Relaxed crystal structures

CeHfSi2O8 (I-4m2), relaxed in r2SCAN:
{"group": "I-4m2", "cell": {"a": 6.788, "c": 6.09}, "sites": [["Ce", "2a", 0, 0, 0], ["Hf", "2c", 0, 0.5, 0.25], ["Si", "2b", 0, 0, 0.5], ["Si", "2d", 0, 0.5, 0.75], ["O", "8i", 0.189, 0, 0.6668], ["O", "8i", 0.3249, 0, 0.0683]]}

SrCe(AsO4)2 (I-4m2), relaxed in r2SCAN:
{"group": "I-4m2", "cell": {"a": 7.294, "c": 6.423}, "sites": [["Ce", "2a", 0, 0, 0], ["Sr", "2c", 0, 0.5, 0.25], ["As", "2b", 0, 0, 0.5], ["As", "2d", 0, 0.5, 0.75], ["O", "8i", 0.1726, 0, 0.675], ["O", "8i", 0.3143, 0, 0.0911]]}

PbCeGe2O8 (I-4), relaxed in r2SCAN:
{"group": "I-4", "cell": {"a": 4.995, "c": 11.293}, "sites": [["Ge", "2a", 0, 0, 0], ["Ge", "2c", 0, 0.5, 0.25], ["Ce", "2b", 0, 0, 0.5], ["Pb", "2d", 0, 0.5, 0.75], ["O", "8g", 0.2558, 0.1641, 0.0806], ["O", "8g", 0.8304, 0.7591, 0.3278]]}

PbCeTh2O8 (P4/mmm), relaxed in r2SCAN:
{"group": "P4/mmm", "cell": {"a": 5.52, "c": 5.503}, "sites": [["Ce", "1a", 0, 0, 0], ["Pb", "1c", 0.5, 0.5, 0], ["Th", "2e", 0, 0.5, 0.5], ["O", "8r", 0.2514, 0.2514, 0.2438]]}

PbCeSi2O8 (I-4m2), relaxed in r2SCAN:
{"group": "I-4m2", "cell": {"a": 6.907, "c": 6.175}, "sites": [["Ce", "2a", 0, 0, 0], ["Pb", "2c", 0, 0.5, 0.25], ["Si", "2b", 0, 0, 0.5], ["Si", "2d", 0, 0.5, 0.75], ["O", "8i", 0.1804, 0, 0.6714], ["O", "8i", 0.3232, 0, 0.074]]}

Ce3BiGe4O16 (C2), relaxed in r2SCAN:
{"group": "C2", "cell": {"a": 7.158, "b": 11.292, "c": 7.156, "beta": 89.94}, "sites": [["Bi", "2a", 0, 0.0011, 0], ["Ce", "2b", 0, 0.4998, 0.5], ["Ce", "4c", 0.7477, 0.2502, 0.75], ["Ge", "2a", 0, 0.5022, 0], ["Ge", "2b", 0, -0.0022, 0.5], ["Ge", "4c", 0.7475, 0.75, 0.7509], ["O", "4c", 0.0475, 0.5807, 0.7918], ["O", "4c", 0.2072, 0.4208, 0.047], ["O", "4c", 0.0478, 0.0796, 0.2932], ["O", "4c", 0.2078, 0.9191, 0.5479], ["O", "4c", 0.5409, 0.8305, 0.7028], ["O", "4c", 0.9565, 0.8287, 0.7978], ["O", "4c", 0.7963, 0.67, 0.5435], ["O", "4c", 0.7007, 0.6708, 0.9592]]}

PbCe2ThGe4O16 (C2), relaxed in r2SCAN:
{"group": "C2", "cell": {"a": 7.144, "b": 11.37, "c": 7.149, "beta": 89.97}, "sites": [["Pb", "2a", 0, 0.0016, 0], ["Th", "2b", 0, 0.4994, 0.5], ["Ce", "4c", 0.7451, 0.2505, 0.7546], ["Ge", "2a", 0, 0.504, 0], ["Ge", "2b", 0, -0.0044, 0.5], ["Ge", "4c", 0.7464, 0.7494, 0.752], ["O", "4c", 0.0458, 0.5848, 0.7954], ["O", "4c", 0.212, 0.4261, 0.0488], ["O", "4c", 0.051, 0.0737, 0.2887], ["O", "4c", 0.2041, 0.9146, 0.5484], ["O", "4c", 0.539, 0.8299, 0.7084], ["O", "4c", 0.9545, 0.8277, 0.8033], ["O", "4c", 0.7906, 0.6705, 0.543], ["O", "4c", 0.6958, 0.6703, 0.9594]]}

PbCe2ThGe4O16 (C222), relaxed in r2SCAN:
{"group": "C222", "cell": {"a": 9.972, "b": 6.501, "c": 10.025}, "sites": [["Pb", "2a", 0, 0, 0], ["Th", "2c", 0.5, 0, 0.5], ["Ce", "4k", 0.25, 0.25, 0.2459], ["Ge", "2b", 0, 0.5, 0], ["Ge", "2d", 0, 0, 0.5], ["Ge", "4k", 0.25, 0.25, 0.763], ["O", "8l", 0.0902, 0.3158, 0.0914], ["O", "8l", 0.594, 0.3216, 0.5919], ["O", "8l", 0.1566, 0.9361, 0.1495], ["O", "8l", 0.6592, 0.9287, 0.6683]]}

Ce3BiGe4O16 (C222), relaxed in r2SCAN:
{"group": "C222", "cell": {"a": 10.007, "b": 6.49, "c": 10.009}, "sites": [["Bi", "2a", 0, 0, 0], ["Ce", "2c", 0.5, 0, 0.5], ["Ce", "4k", 0.25, 0.25, 0.2502], ["Ge", "2b", 0, 0.5, 0], ["Ge", "2d", 0, 0, 0.5], ["Ge", "4k", 0.25, 0.25, 0.7532], ["O", "8l", 0.0912, 0.318, 0.0924], ["O", "8l", 0.5926, 0.3193, 0.5913], ["O", "8l", 0.1593, 0.9356, 0.157], ["O", "8l", 0.6574, 0.9286, 0.6598]]}

PbCe2ThGe4O16 (P1), relaxed in r2SCAN:
{"group": "P1", "cell": {"a": 7.151, "b": 6.716, "c": 7.154, "alpha": 90.23, "beta": 90.01, "gamma": 57.67}, "sites": [["Pb", "1a", -0.0043, 0.0017, 0.0029], ["Ce", "1a", 0.4997, -0.0005, 0.497], ["Th", "1a", 0.4965, 0.5012, 0.7521], ["Ce", "1a", 0.0018, 0.5004, 0.2492], ["Ge", "1a", 0.4947, 0.007, 0.0002], ["Ge", "1a", 0.002, -0.0056, 0.4993], ["Ge", "1a", -0.0055, 0.5041, 0.7527], ["Ge", "1a", 0.5036, 0.4964, 0.2495], ["O", "1a", 0.4608, 0.1619, 0.7918], ["O", "1a", 0.3683, 0.1634, 0.2087], ["O", "1a", 0.784, 0.8495, 0.0501], ["O", "1a", 0.3596, 0.8519, 0.9558], ["O", "1a", 0.9738, 0.1508, 0.2891], ["O", "1a", 0.8779, 0.1509, 0.7114], ["O", "1a", 0.2888, 0.8383, 0.5442], ["O", "1a", 0.8732, 0.8376, 0.4503], ["O", "1a", 0.7081, 0.6695, 0.7042], ["O", "1a", 0.6292, 0.6581, 0.2965], ["O", "1a", 0.1183, 0.666, 0.8017], ["O", "1a", 0.217, 0.6525, 0.1972], ["O", "1a", 0.1229, 0.3446, 0.544], ["O", "1a", 0.5382, 0.3338, 0.4538], ["O", "1a", 0.0209, 0.3468, 0.9597], ["O", "1a", 0.6343, 0.3323, 0.045]]}

PbCe2ThGe4O16 (P1), relaxed in r2SCAN:
{"group": "P1", "cell": {"a": 6.813, "b": 6.942, "c": 6.709, "alpha": 87.91, "beta": 107.77, "gamma": 92.39}, "sites": [["Pb", "1a", 0.2699, 0.1391, 0.1111], ["Ce", "1a", 0.1974, 0.6434, 0.409], ["Th", "1a", 0.7294, 0.8428, 0.8861], ["Ce", "1a", 0.7541, 0.3584, 0.5909], ["Ge", "1a", 0.3171, 0.1653, 0.6271], ["Ge", "1a", 0.2011, 0.6501, 0.9034], ["Ge", "1a", 0.6968, 0.8553, 0.3744], ["Ge", "1a", 0.7893, 0.3208, 0.1145], ["O", "1a", 0.267, 1.0023, 0.4189], ["O", "1a", 0.2281, 0.4773, 0.1064], ["O", "1a", 0.7863, 0.0252, 0.5693], ["O", "1a", 0.758, 0.4975, 0.916], ["O", "1a", 0.3836, 0.3767, 0.5099], ["O", "1a", 0.1089, 0.8344, 0.0205], ["O", "1a", 0.5943, 0.6774, 0.5098], ["O", "1a", 0.925, 0.1367, 1.0468], ["O", "1a", 0.5639, 0.1357, 0.8037], ["O", "1a", 0.0021, 0.6019, 0.6695], ["O", "1a", 0.5138, 0.9157, 0.1349], ["O", "1a", 0.9608, 0.3859, 0.3626], ["O", "1a", 0.1557, 0.1993, 0.778], ["O", "1a", 0.3785, 0.7207, 0.7718], ["O", "1a", 0.8746, 0.7671, 0.2624], ["O", "1a", 0.5842, 0.2899, 0.2252]]}
